Relaxed point defects in MgCN2 (R-3m)

Each is one defect in a periodic cell, named by the atoms that it adds and removes. Nearby atoms may have rearranged, and its site needn't be the most stable one. Unless it was free, the lattice is the bulk crystal's, which may come from another functional.

One interstitial C atom (C19Mg18N36, charge +3, atomic moments summing to 0.6 μB), loosely relaxed in r2SCAN+rVV10:
73
Lattice="4.8732 8.4406 0 -4.8732 8.4406 0 3.2488 1.8757 9.4135" pbc="T T T"
Mg 3.211 5.562 0.02
Mg 1.547 8.445 0.02
Mg -0.043 11.233 0.002
Mg 3.182 11.207 0.016
Mg 1.548 14.038 0.019
Mg -0.052 5.6 0.096
N -0.041 1.835 1.109
N 1.555 4.624 1.113
N -1.667 4.669 1.097
N -3.303 7.493 1.109
N -0.093 7.48 1.114
N -1.662 10.299 1.101
N 1.575 10.283 1.129
N -0.059 13.11 1.13
N 2.985 7.356 1.53
C 0.049 1.89 2.327
C -1.62 4.691 2.329
C 1.617 4.652 2.333
C -3.211 7.536 2.328
C -0.035 7.512 2.334
C -1.611 10.322 2.322
C 1.616 10.314 2.347
C -0.006 13.12 2.349
C 3.134 7.437 2.712
N -1.558 10.347 3.547
N 1.691 4.693 3.562
N 0.04 7.548 3.562
N 1.657 10.338 3.578
N 5.012 10.388 3.555
N 0.042 13.134 3.579
N 3.299 13.152 3.554
N 1.757 16.018 3.556
N 3.541 7.664 3.901
Mg 1.327 6.387 4.635
Mg 0.001 9.436 4.64
Mg 3.348 9.76 4.568
Mg -1.568 12.153 4.642
Mg 0.382 14.888 4.569
Mg 0.052 3.766 4.727
Mg -1.582 6.593 4.727
Mg -3.109 9.454 4.652
Mg 1.668 12.209 4.71
C 3.296 7.527 5.325
N 3.261 6.085 5.727
N 2.03 8.217 5.725
N 4.505 8.225 5.85
N 0.044 11.27 5.81
N 3.3 11.324 5.84
N 1.715 14.065 5.839
N 1.693 2.845 5.876
N -0.033 5.602 5.86
N -1.559 8.473 5.876
C 3.246 5.977 7.032
C 1.925 8.262 7.03
C 0.015 11.259 7.037
C 6.51 11.225 7.104
C 3.258 11.271 7.067
C 4.841 14.049 7.088
C 1.643 14.065 7.066
C 3.231 16.902 7.104
C 4.486 8.216 7.158
N 3.198 5.538 8.155
N 1.524 8.447 8.152
N 4.866 8.442 8.292
N 3.212 11.226 8.286
N 6.454 11.173 8.332
N -0.01 11.25 8.262
N 1.576 14.056 8.285
N 4.838 14.053 8.308
N 3.156 16.888 8.332
Mg -1.582 10.344 9.345
Mg 1.579 10.34 9.398
Mg -0.008 13.082 9.397

N in place of one Mg atom (C18Mg17N37, charge +1), loosely relaxed in r2SCAN+rVV10:
72
Lattice="4.8732 8.4406 0 -4.8732 8.4406 0 3.2488 1.8757 9.4135" pbc="T T T"
Mg -3.216 5.845 0.023
Mg 3.395 5.923 0.019
Mg 0.06 11.436 0.002
Mg -1.422 8.519 0.131
N 0.388 1.741 0.899
N -1.497 4.755 1.106
N 1.707 4.887 1.133
N 0.166 7.653 1.137
N -1.579 10.483 1.115
N -2.907 7.567 1.239
N 3.208 7.667 1.231
N 1.729 10.5 1.152
N 0.067 13.303 1.202
C 4.835 9.959 2.114
C -1.579 4.644 2.323
C 1.611 4.71 2.34
C 0.061 7.483 2.345
C -1.633 10.323 2.334
C -3.135 7.456 2.427
C 3.189 7.488 2.43
C 1.622 10.338 2.365
C -0.005 13.107 2.409
N 4.626 10.078 3.271
N -1.687 10.159 3.549
N 3.213 12.972 3.545
N 1.516 4.534 3.551
N -0.046 7.314 3.554
N 1.525 10.176 3.582
N -0.076 12.911 3.625
N 1.536 15.785 3.641
N 3.188 7.338 3.661
Mg 3.095 3.627 4.634
Mg 1.632 12.085 4.648
Mg 1.569 6.421 4.725
Mg -0.063 9.152 4.66
Mg 4.796 12.125 4.736
Mg -0.065 14.872 4.723
Mg 3.195 14.861 4.707
Mg 3.137 9.188 4.762
Mg 1.64 17.599 4.787
N 1.519 2.618 5.715
N -0.064 5.484 5.85
N -1.641 8.269 5.796
N 4.812 8.33 5.845
N 3.182 11.101 5.82
N 3.184 5.408 5.871
N 1.53 8.29 5.873
N 1.552 13.858 5.852
N -0.134 10.923 6.121
C 6.355 11.315 6.931
C -1.584 8.376 7.03
C 3.189 11.265 7.043
C 3.257 5.586 7.079
C 1.619 8.464 7.084
C 4.89 8.476 7.064
C 1.635 14.063 7.059
C 4.833 14.115 7.06
C -0.326 11.047 7.282
N 6.309 11.594 8.109
N 3.36 16.956 8.23
N 3.326 5.763 8.298
N 1.704 8.645 8.294
N 4.961 8.616 8.278
N 3.192 11.433 8.257
N 1.717 14.272 8.266
N 4.862 14.306 8.27
N -0.342 11.53 8.495
Mg 1.548 4.912 9.255
N 3.674 2.635 9.411
Mg 5.058 5.052 9.402
Mg 3.336 7.668 9.402
Mg 5.017 10.474 9.408

N in place of one Mg atom (C18Mg17N37, charge +3), loosely relaxed in r2SCAN+rVV10:
72
Lattice="4.8732 8.4406 0 -4.8732 8.4406 0 3.2488 1.8757 9.4135" pbc="T T T"
Mg 1.692 3.12 0.041
Mg -3.31 5.822 0.01
Mg 3.274 5.82 0.022
Mg -0.01 11.376 0.012
Mg -1.728 3.111 0.05
Mg -1.635 8.534 0.075
Mg 1.564 8.516 0.097
N -0.025 1.862 0.765
N -1.639 4.874 1.146
N -0.054 7.639 1.143
N -1.692 10.449 1.141
N 1.655 10.435 1.132
N 1.559 4.852 1.191
N -3.199 7.627 1.164
N 3.05 7.562 1.224
N -0.023 13.257 1.159
C 4.894 9.936 2.014
C -1.596 4.714 2.36
C 1.582 4.679 2.403
C 3.173 7.448 2.425
C -3.216 7.459 2.367
C -0.001 7.489 2.358
C 1.641 10.323 2.358
C -1.66 10.353 2.365
C 0.024 13.123 2.374
N 4.914 9.956 3.202
N 1.611 4.512 3.623
N 0.049 7.343 3.572
N 1.628 10.211 3.581
N -1.631 10.255 3.592
N 0.069 12.986 3.598
N 3.318 12.996 3.575
N 1.64 15.762 3.594
N 3.293 7.345 3.653
Mg 0.018 9.211 4.637
Mg -1.572 12.161 4.59
Mg 1.662 17.604 4.636
Mg 1.645 6.466 4.746
Mg 3.225 9.22 4.72
Mg 1.717 12.11 4.653
Mg 0.035 14.885 4.728
Mg 3.269 14.892 4.698
Mg 4.85 12.206 4.755
N -1.607 8.374 5.743
N 1.605 8.349 5.84
N 4.909 8.383 5.819
N 3.323 11.124 5.799
N 3.269 5.45 5.866
N 0.017 5.551 5.856
N 1.656 13.916 5.854
N 1.578 2.608 6.024
N -0.041 11.064 6.026
C 4.887 8.488 7.044
C 3.278 11.242 7.027
C 3.245 16.795 6.98
C 3.254 5.608 7.081
C 1.596 8.484 7.06
C 1.632 14.043 7.073
C 4.874 14.078 7.079
C 1.904 2.717 7.166
C -0.303 11.174 7.182
N 3.23 11.367 8.248
N 3.225 16.806 8.19
N 3.238 5.748 8.304
N 1.584 8.618 8.278
N 4.868 8.598 8.266
N 1.611 14.172 8.295
N 4.856 14.166 8.3
N -0.409 11.375 8.447
N 6.912 11.365 8.431
N 3.242 2.798 9.108
Mg 3.214 7.677 9.407

N in place of one Mg atom (C18Mg17N37, charge -1), loosely relaxed in r2SCAN+rVV10:
72
Lattice="4.8732 8.4406 0 -4.8732 8.4406 0 3.2488 1.8757 9.4135" pbc="T T T"
Mg 1.626 8.333 0.001
Mg 1.756 13.905 0.126
Mg 3.093 5.46 0.157
N -1.581 4.484 1.131
N 1.542 4.479 1.137
N -0.014 7.37 1.083
N -1.615 10.229 1.111
N 1.585 10.231 1.105
N -0.007 13.068 1.112
N -0.017 1.895 1.157
N -2.885 7.206 1.311
N 2.873 7.214 1.32
C 0.017 7.471 2.301
C -1.618 10.294 2.334
C 1.627 10.319 2.325
C 3.275 13.058 2.345
C 0.005 13.157 2.341
C 1.592 4.64 2.351
C 4.848 10.362 2.363
C -3.088 7.425 2.481
C 3.103 7.432 2.486
N 0.044 7.575 3.527
N 1.663 10.41 3.547
N 1.645 4.802 3.562
N -1.616 10.362 3.56
N 4.841 10.41 3.604
N 0.016 13.237 3.559
N 3.254 13.191 3.564
N 3.292 7.622 3.693
N 1.624 16.056 3.695
Mg 1.544 1.078 4.646
Mg -1.599 6.555 4.647
Mg 0.066 9.481 4.623
Mg 0.007 3.812 4.695
Mg 3.255 3.816 4.709
Mg 1.649 6.644 4.709
Mg 4.893 6.675 4.727
Mg 3.277 9.476 4.714
Mg 1.63 12.26 4.706
N 1.615 2.96 5.743
N 0.017 11.345 5.733
N 0.029 5.692 5.823
N 3.277 5.713 5.821
N -1.504 8.234 5.792
N 1.61 8.553 5.828
N 1.637 14.122 5.845
N 4.892 8.571 5.882
N 3.24 11.356 5.852
C -1.709 9.154 6.492
C 3.255 5.605 7.042
C -0.014 5.657 7.049
C 1.59 8.421 7.046
C 0.115 11.296 6.968
C 6.369 11.321 6.973
C 4.9 8.427 7.095
C 3.236 11.248 7.075
C 1.643 14.094 7.07
N 6.225 11.25 8.172
N 0.234 11.253 8.171
N 3.234 5.504 8.262
N 1.58 8.29 8.266
N 4.9 8.283 8.313
N 3.233 11.14 8.294
N 1.645 14.06 8.297
N 4.821 14.057 8.275
N 3.277 17.113 8.811
N 3.216 18.121 9.291
Mg 3.239 7.372 9.399
Mg 1.604 10.21 9.409
Mg -0.052 12.945 9.398
Mg 6.522 12.939 9.382
Mg 3.235 13.045 9.383

N in place of one Mg atom (C18Mg17N37, charge -3), loosely relaxed in r2SCAN+rVV10:
72
Lattice="4.8732 8.4406 0 -4.8732 8.4406 0 3.2488 1.8757 9.4135" pbc="T T T"
Mg 3.183 5.88 0.01
Mg 1.593 8.624 0.02
N -0.093 2.158 0.422
N -1.72 4.816 1.108
N 1.517 4.804 1.081
N -0.122 7.677 1.141
N -1.742 10.538 1.097
N -0.101 13.305 1.103
N -3.157 7.579 1.192
N 2.953 7.591 1.237
N 1.533 10.549 1.155
N -0.074 1.922 1.666
C 1.605 4.621 2.29
C -0.006 7.473 2.338
C -1.662 10.301 2.297
C 0.014 13.119 2.31
C 3.255 13.068 2.316
C -3.179 7.454 2.395
C 3.178 7.478 2.419
C 1.66 10.309 2.35
C 4.893 9.923 2.763
N 1.703 4.456 3.505
N 0.108 7.274 3.548
N -1.549 10.068 3.495
N 0.127 12.925 3.512
N 3.35 12.897 3.533
N 3.354 7.312 3.638
N 1.751 10.072 3.552
N 1.701 15.734 3.626
N 4.948 10.045 4.056
Mg 1.728 6.346 4.646
Mg 0.067 9.179 4.658
Mg 4.989 11.939 4.75
Mg -1.54 11.959 4.655
Mg 1.731 11.97 4.674
Mg 0.087 14.824 4.673
Mg 3.329 14.809 4.671
Mg 3.328 9.15 4.81
Mg 1.724 17.607 4.798
N 0.08 11.018 5.641
N 3.353 5.367 5.712
N 1.887 2.605 5.833
N 0.108 5.406 5.817
N -1.488 8.214 5.79
N 1.686 8.205 5.849
N 1.732 13.836 5.823
N 4.977 8.057 5.998
N 3.227 11.081 5.961
C 3.237 5.694 6.897
C 0.161 11.274 6.853
C -0.017 5.631 7.019
C 6.41 11.289 6.993
C 1.65 14.071 7.023
C 3.261 16.798 7.018
C 1.599 8.415 7.055
C 4.867 8.352 7.173
C 3.187 11.259 7.171
N 0.279 11.558 8.014
N 3.114 6.035 8.055
N 5.991 11.563 8.09
N 1.565 14.306 8.223
N 4.733 14.3 8.216
N 3.135 16.927 8.214
N 1.517 8.624 8.258
N 4.756 8.646 8.362
N 3.157 11.425 8.384
Mg 1.488 4.842 9.226
Mg 4.829 4.84 9.206
Mg -0.131 7.746 9.398
Mg 3.151 7.653 9.411
Mg 1.456 10.501 9.399
Mg 3.155 13.294 9.407

N in place of one Mg atom (C18Mg17N37, charge -5), loosely relaxed in r2SCAN+rVV10:
72
Lattice="4.8732 8.4406 0 -4.8732 8.4406 0 3.2488 1.8757 9.4135" pbc="T T T"
Mg -1.486 2.646 0.003
Mg 0.054 11.158 0.007
Mg -1.608 13.899 0.054
Mg -3.106 5.548 0.184
N 0.07 7.423 0.984
N -1.462 4.526 1.12
N -1.572 10.125 1.119
N 1.746 10.209 1.124
N 0.133 1.928 1.175
N 1.687 4.536 1.181
N -2.703 7.284 1.303
N 2.904 7.294 1.372
N 0.208 12.778 1.361
C 0.088 7.538 2.205
C -1.551 4.715 2.331
C 1.638 10.34 2.335
C -1.673 10.367 2.308
C 0.002 1.954 2.376
C 1.605 4.694 2.392
C -3.115 7.429 2.427
C 3.086 7.493 2.547
C 0.031 13.039 2.531
N 0.096 7.659 3.418
N 1.52 10.481 3.546
N -1.763 10.609 3.5
N 3.219 13.334 3.531
N 1.519 4.847 3.605
N 4.751 10.446 3.611
N 1.398 15.995 3.604
N -0.132 13.284 3.727
N 3.226 7.667 3.777
Mg 1.526 1.037 4.616
Mg -0.096 9.517 4.6
Mg 1.551 6.732 4.707
Mg 3.137 3.857 4.752
Mg 3.196 9.577 4.844
Mg 1.518 12.302 4.795
Mg 4.713 12.288 4.793
Mg 3.03 15.052 4.819
Mg 4.876 6.643 4.861
N -1.693 8.561 5.363
N 1.521 2.926 5.773
N 1.482 8.605 5.834
N -0.183 11.309 5.786
N 3.099 11.448 5.825
N 3.109 5.741 5.895
N -0.051 5.811 5.865
N 4.845 8.579 5.893
N 1.611 14.009 5.971
C -1.654 8.742 6.648
C 1.585 8.452 7.046
C -0.03 11.22 7.014
C 6.41 11.299 7.009
C 3.245 5.629 7.104
C 0.044 5.72 7.091
C 4.917 8.445 7.105
C 2.921 11.883 7.069
C 1.979 13.505 7.149
N 3.322 16.87 7.782
N 0.16 11.177 8.207
N 3.262 11.342 8.225
N 6.413 11.258 8.217
N 3.375 5.525 8.316
N 1.719 8.29 8.252
N 4.954 8.312 8.321
N 5.028 14.06 8.305
N 1.765 13.934 8.379
N 3.334 16.711 9.045
Mg 1.705 10.266 9.307
Mg 4.906 10.269 9.304
Mg 3.341 7.411 9.406
Mg 0.143 12.966 9.351

N in place of one Mg atom (C18Mg17N37, charge +2, atomic moments summing to 0.7 μB), loosely relaxed in r2SCAN+rVV10:
72
Lattice="4.8732 8.4406 0 -4.8732 8.4406 0 3.2488 1.8757 9.4135" pbc="T T T"
Mg -1.714 3.099 0.025
Mg 1.663 3.104 0.022
Mg -3.318 5.827 0.003
Mg 3.274 5.823 0.014
Mg -0.02 11.386 0.011
Mg -1.637 8.548 0.067
Mg 1.586 8.535 0.083
N -0.035 1.863 0.772
N -1.634 4.861 1.139
N -0.037 7.651 1.135
N 1.647 10.448 1.132
N -1.693 10.452 1.144
N 1.566 4.846 1.183
N -3.147 7.604 1.179
N 3.058 7.568 1.222
N -0.023 13.26 1.166
C 4.88 9.96 2.022
C -1.601 4.704 2.353
C 1.588 4.673 2.394
C 3.175 7.447 2.423
C -3.197 7.453 2.382
C 0.003 7.492 2.35
C -1.657 10.348 2.367
C 1.638 10.324 2.357
C 0.016 13.117 2.38
N 4.91 9.98 3.214
N 1.614 4.505 3.615
N 0.042 7.336 3.563
N -1.624 10.241 3.594
N 1.629 10.201 3.579
N 0.053 12.972 3.603
N 3.303 12.99 3.57
N 1.629 15.764 3.609
N 3.288 7.336 3.651
Mg -1.585 12.138 4.619
Mg 1.641 6.451 4.744
Mg 0.022 9.203 4.659
Mg 3.227 9.207 4.719
Mg 1.704 12.099 4.667
Mg 4.854 12.187 4.744
Mg 0.032 14.872 4.734
Mg 3.27 14.883 4.714
Mg 1.67 17.606 4.663
N -1.594 8.347 5.749
N 1.62 8.323 5.847
N 4.908 8.36 5.824
N 3.328 11.104 5.798
N 3.269 5.442 5.866
N 0.024 5.522 5.86
N 1.656 13.897 5.862
N 1.606 2.607 6
N -0.018 11.054 6.019
C 4.887 8.489 7.046
C 3.28 11.241 7.024
C 3.248 16.794 6.988
C 3.248 5.634 7.076
C 1.601 8.479 7.064
C 1.626 14.04 7.08
C 4.873 14.072 7.081
C 1.887 2.743 7.156
C -0.287 11.194 7.175
N 3.227 11.383 8.242
N 3.218 16.827 8.197
N 3.225 5.808 8.293
N 1.58 8.635 8.28
N 4.866 8.62 8.266
N 1.598 14.183 8.299
N 4.849 14.183 8.3
N -0.414 11.445 8.422
N 6.885 11.433 8.405
N 3.228 2.734 9.131
Mg 3.219 7.684 9.405

N in place of one Mg atom (C18Mg17N37, charge -2, atomic moments summing to 0.7 μB), loosely relaxed in r2SCAN+rVV10:
72
Lattice="4.8732 8.4406 0 -4.8732 8.4406 0 3.2488 1.8757 9.4135" pbc="T T T"
Mg 3.201 5.887 0.005
Mg 1.593 8.628 0.018
N -0.089 2.245 0.457
N -1.703 4.819 1.107
N 1.516 4.796 1.078
N -0.108 7.7 1.13
N -1.742 10.544 1.097
N 1.535 10.56 1.147
N -0.088 13.323 1.111
N -3.149 7.617 1.208
N 2.955 7.592 1.241
N -0.235 1.808 1.628
C 1.594 4.607 2.287
C -0.006 7.482 2.328
C -1.66 10.296 2.297
C 1.659 10.309 2.342
C 0.008 13.118 2.316
C 3.264 13.052 2.313
C -3.166 7.452 2.406
C 3.162 7.458 2.423
C 4.973 10.068 2.765
N 1.678 4.429 3.502
N 0.095 7.266 3.536
N -1.562 10.049 3.494
N 1.76 10.06 3.542
N 0.103 12.905 3.518
N 3.356 12.858 3.527
N 3.346 7.302 3.641
N 1.698 15.717 3.635
N 4.971 9.978 4
Mg 1.709 6.336 4.65
Mg 0.063 9.165 4.667
Mg -1.547 11.943 4.66
Mg 1.71 11.962 4.672
Mg 0.082 14.804 4.677
Mg 3.324 14.795 4.673
Mg 3.296 9.12 4.825
Mg 4.973 11.95 4.775
Mg 1.768 17.562 4.833
N 3.333 5.355 5.731
N 0.075 11.003 5.678
N 1.817 2.591 5.819
N 0.09 5.396 5.814
N -1.482 8.193 5.808
N 1.722 13.812 5.822
N 1.673 8.19 5.853
N 3.269 11.052 5.924
N 4.963 8.086 5.968
C 3.24 5.683 6.916
C 0.136 11.273 6.887
C -0.029 5.64 7.012
C 6.42 11.28 7.002
C 1.659 14.068 7.019
C 3.272 16.803 7.033
C 1.597 8.415 7.057
C 3.217 11.256 7.134
C 4.87 8.371 7.151
N 3.144 6.022 8.08
N 0.235 11.569 8.051
N 6.086 11.556 8.127
N 1.592 14.323 8.217
N 4.726 14.324 8.206
N 3.148 16.962 8.225
N 1.529 8.638 8.258
N 4.775 8.654 8.341
N 3.171 11.45 8.341
Mg 1.434 4.902 9.197
Mg 4.888 4.879 9.183
Mg 3.16 7.683 9.404
Mg -0.126 7.776 9.409
Mg 1.476 10.504 9.393
Mg 3.16 13.317 9.407

Mg in place of one N atom (C18Mg19N35, charge +1), loosely relaxed in r2SCAN+rVV10:
72
Lattice="4.8732 8.4406 0 -4.8732 8.4406 0 3.2488 1.8757 9.4135" pbc="T T T"
Mg -1.603 2.802 0.016
Mg -0.015 5.56 0.013
Mg -4.825 8.376 0.011
Mg -1.627 8.377 0.019
Mg 0.021 11.252 0.029
Mg -1.564 13.997 0.027
Mg 1.65 8.396 0.142
N 0.031 1.809 1.092
N -1.617 4.644 1.132
N 1.643 4.66 1.101
N -3.229 7.438 1.127
N 0.027 7.438 1.129
N 3.282 7.44 1.115
N -1.6 10.259 1.112
N 1.648 10.278 1.114
N 0.039 13.086 1.154
C 0.001 1.92 2.311
C 1.629 4.707 2.327
C 3.255 7.475 2.345
C -1.6 10.35 2.33
C 1.598 10.362 2.334
C 0.001 7.509 2.358
C 3.236 13.142 2.356
C 0.014 13.174 2.382
C 1.623 15.916 2.353
N 4.843 10.458 3.538
N 1.614 4.753 3.553
N 3.217 7.527 3.569
N -0.024 7.585 3.581
N -1.601 10.436 3.556
N 1.554 10.438 3.557
N 3.218 13.196 3.58
N -0.012 13.256 3.603
N 1.611 15.969 3.579
Mg -3.17 9.415 4.465
Mg 3.127 9.41 4.466
Mg -0.017 3.881 4.621
Mg 3.266 3.856 4.666
Mg -1.645 6.615 4.713
Mg 1.61 6.613 4.708
Mg -0.026 9.455 4.719
Mg 1.575 12.296 4.686
Mg 4.867 6.728 4.956
N -0.011 5.687 5.827
N -1.676 8.527 5.813
N 1.631 8.525 5.811
N -0.027 11.334 5.83
N 1.516 2.793 5.858
N 3.167 5.641 5.851
N 3.299 11.245 5.861
N 1.686 14.073 5.861
Mg 4.846 9.834 6.543
C -1.639 8.455 7.038
C 1.637 8.458 7.038
C 1.658 2.851 7.088
C 0.002 5.633 7.054
C 3.21 5.606 7.078
C 0.001 11.261 7.056
C 3.205 11.302 7.095
C 1.67 14.047 7.088
C 4.887 7.747 7.161
N 4.896 8.528 8.142
N 3.239 5.559 8.303
N 1.653 8.393 8.264
N 0.029 11.189 8.279
N 3.25 11.235 8.314
N 6.544 11.234 8.308
N 1.671 14.004 8.314
N 4.888 14.015 8.279
N 3.258 16.827 8.264
Mg 0.02 13.086 9.389
Mg 4.886 15.899 9.407

Mg in place of one N atom (C18Mg19N35, charge +3), loosely relaxed in r2SCAN+rVV10:
72
Lattice="4.8732 8.4406 0 -4.8732 8.4406 0 3.2488 1.8757 9.4135" pbc="T T T"
Mg -1.647 8.41 0.028
Mg -3.227 11.248 0.023
Mg -1.544 13.993 0.043
Mg -0.073 5.572 0.057
Mg 3.243 11.305 0.058
Mg 0.033 16.836 0.062
Mg 1.617 8.549 0.211
N -1.649 4.694 1.141
N 1.629 4.721 1.093
N -3.244 7.45 1.136
N 3.209 7.449 1.096
N 0.038 7.466 1.1
N -1.599 10.304 1.089
N 1.621 10.389 1.116
N 0.03 13.122 1.136
N -0.002 1.841 1.444
C 1.636 4.707 2.32
C 0.014 7.504 2.335
C 3.239 7.458 2.323
C -1.549 10.374 2.305
C 1.558 10.418 2.334
C 0.011 13.14 2.36
C 3.222 13.135 2.363
C 1.613 15.897 2.357
C 4.881 10.218 2.654
N 1.642 4.69 3.549
N -1.505 10.438 3.533
N 3.266 7.485 3.552
N -0.009 7.55 3.559
N 1.503 10.44 3.556
N 3.22 13.132 3.591
N -0.007 13.157 3.585
N 1.6 15.918 3.589
N 4.888 10.165 3.919
Mg -2.903 9.329 4.383
Mg 2.918 9.339 4.403
Mg 0.001 3.953 4.595
Mg 1.615 6.563 4.719
Mg -1.585 12.246 4.705
Mg 1.574 12.252 4.719
Mg -0.003 14.927 4.673
Mg 3.251 15.006 4.723
Mg 0 9.432 4.755
N 0.002 5.655 5.819
N -1.668 8.485 5.81
N 1.669 8.472 5.804
N 1.617 14.105 5.844
N 1.658 2.816 5.934
N 3.248 5.669 5.879
N 3.222 11.229 5.872
N -0.002 11.292 5.897
Mg 4.89 10.119 6.086
C 4.857 8.079 6.668
C 0.007 5.636 7.049
C 1.66 8.455 7.036
C 3.213 16.904 7.041
C 3.241 5.611 7.106
C -0.022 11.272 7.124
C 3.184 11.27 7.116
C 1.629 14.073 7.071
C 1.716 2.86 7.177
N 4.859 8.252 7.838
N 3.249 5.576 8.334
N 1.658 8.434 8.259
N 3.278 11.224 8.327
N 1.628 14.061 8.294
N 4.883 14.057 8.272
N 3.214 16.878 8.264
N -0.037 11.248 8.354
N 6.534 11.266 8.394
Mg 0.001 7.484 9.387
Mg 3.252 13.179 9.409

Mg in place of one N atom (C18Mg19N35, charge -3), loosely relaxed in r2SCAN+rVV10:
72
Lattice="4.8732 8.4406 0 -4.8732 8.4406 0 3.2488 1.8757 9.4135" pbc="T T T"
Mg -0.163 5.418 0.094
Mg 1.42 8.298 0.086
N -3.405 7.387 1.129
N -1.704 10.155 1.061
N 1.518 10.198 1.115
N -0.114 13.024 1.11
N -0.105 1.735 1.166
N -1.81 4.55 1.152
N 1.591 4.469 1.214
N -0.189 7.319 1.184
N 3.059 7.397 1.186
C -1.565 10.373 2.261
C 1.609 10.352 2.329
C 0.012 13.17 2.324
C 1.572 15.969 2.343
C 0.05 1.854 2.379
C 1.657 4.67 2.417
C -0.011 7.491 2.387
C 3.225 7.59 2.391
C 3.207 13.173 2.356
N 1.704 10.501 3.543
N -1.428 10.586 3.463
N 0.132 13.316 3.54
N 1.712 4.876 3.625
N 0.173 7.665 3.584
N 3.388 7.774 3.594
N 5.079 10.421 3.597
N 3.357 13.357 3.561
N 1.689 16.117 3.562
Mg -2.852 9.549 4.605
Mg 0.033 3.893 4.748
Mg 3.371 4.002 4.773
Mg 1.789 6.686 4.799
Mg 4.914 6.712 4.829
Mg -1.495 6.79 4.789
Mg 0.108 9.509 4.777
Mg 3.279 9.685 4.762
Mg 1.756 12.367 4.784
N 1.76 3.033 5.832
N 0.119 5.786 5.839
N -1.399 8.613 5.787
N 0.098 11.429 5.839
N 3.295 11.515 5.821
N 1.742 14.268 5.843
N 3.356 5.746 5.859
N 1.755 8.599 5.854
C 2.656 17.089 6.845
Mg 5.375 9.299 6.947
C 3.676 10.814 6.893
C 0.008 5.637 7.046
C -0.007 11.281 7.049
C 1.658 14.076 7.049
C 1.696 2.94 7.05
C 3.524 6.128 7.124
C 1.602 8.461 7.062
C 4.34 7.483 7.181
N 2.955 16.787 8.132
N 3.272 10.98 8.174
N 3.163 5.574 8.284
N 4.605 8.066 8.327
N 1.457 8.313 8.269
N -0.106 11.135 8.263
N 6.42 11.164 8.254
N 1.55 13.894 8.255
N 4.771 13.939 8.26
Mg 3.177 12.869 9.214
Mg 4.615 15.894 9.227
Mg 4.73 4.607 9.34
Mg 1.607 10.221 9.273
Mg 6.469 13.076 9.322
Mg 3.132 18.571 9.314
Mg 6.397 7.372 9.378

Mg in place of one N atom (C18Mg19N35, charge +2, atomic moments summing to 0.5 μB), loosely relaxed in r2SCAN+rVV10:
72
Lattice="4.8732 8.4406 0 -4.8732 8.4406 0 3.2488 1.8757 9.4135" pbc="T T T"
Mg -1.592 2.837 0.032
Mg -1.641 8.391 0.04
Mg 0.017 11.283 0.014
Mg -1.566 14.006 0.001
Mg -4.807 8.394 0.062
Mg 1.654 8.434 0.2
N -1.611 4.678 1.112
N 1.648 4.703 1.081
N 0.04 7.449 1.101
N 3.259 7.44 1.138
N -1.588 10.283 1.111
N 1.647 10.316 1.102
N 0.037 13.106 1.14
N 0.026 1.85 1.223
N -3.221 7.445 1.188
C -1.636 4.702 2.336
C 1.632 4.709 2.307
C 0.006 7.497 2.334
C -1.586 10.347 2.331
C 1.583 10.371 2.323
C 3.269 7.473 2.368
C 4.877 10.298 2.443
C 0.007 13.161 2.365
C 1.604 15.922 2.412
N 1.618 4.712 3.536
N 1.525 10.421 3.545
N 3.27 7.52 3.595
N -0.028 7.551 3.557
N -1.585 10.408 3.559
N -0.023 13.212 3.589
N 3.212 13.162 3.562
N 1.565 15.967 3.641
N 4.851 10.311 3.686
Mg -3.086 9.404 4.512
Mg 3.041 9.405 4.476
Mg -0.017 3.884 4.589
Mg 3.263 3.815 4.669
Mg 1.605 6.576 4.711
Mg -0.023 9.421 4.727
Mg 1.566 12.261 4.675
Mg 3.232 15.02 4.723
Mg 4.862 6.552 4.843
N -0.012 5.647 5.818
N -1.671 8.493 5.829
N 1.653 8.492 5.807
N 3.239 11.23 5.839
N 1.667 14.031 5.849
N 1.557 2.776 5.882
N 3.17 5.599 5.85
N -0.024 11.295 5.855
Mg 4.837 10.086 6.662
C 4.877 7.992 6.775
C 0.006 5.623 7.047
C 1.646 8.458 7.037
C 1.729 2.861 7.111
C 3.221 5.59 7.076
C -0.008 11.252 7.083
C 3.13 11.32 7.074
C 1.657 14.038 7.075
C 3.233 16.9 7.058
N 4.89 8.478 7.934
N 3.271 5.582 8.302
N 1.652 8.425 8.262
N 0.011 11.21 8.311
N 3.254 11.248 8.286
N 6.575 11.254 8.33
N 1.65 14.042 8.3
N 4.897 14.032 8.273
N 3.251 16.866 8.283
Mg 3.24 7.449 9.398
Mg 0.016 7.478 9.403
Mg 0.024 13.107 9.408
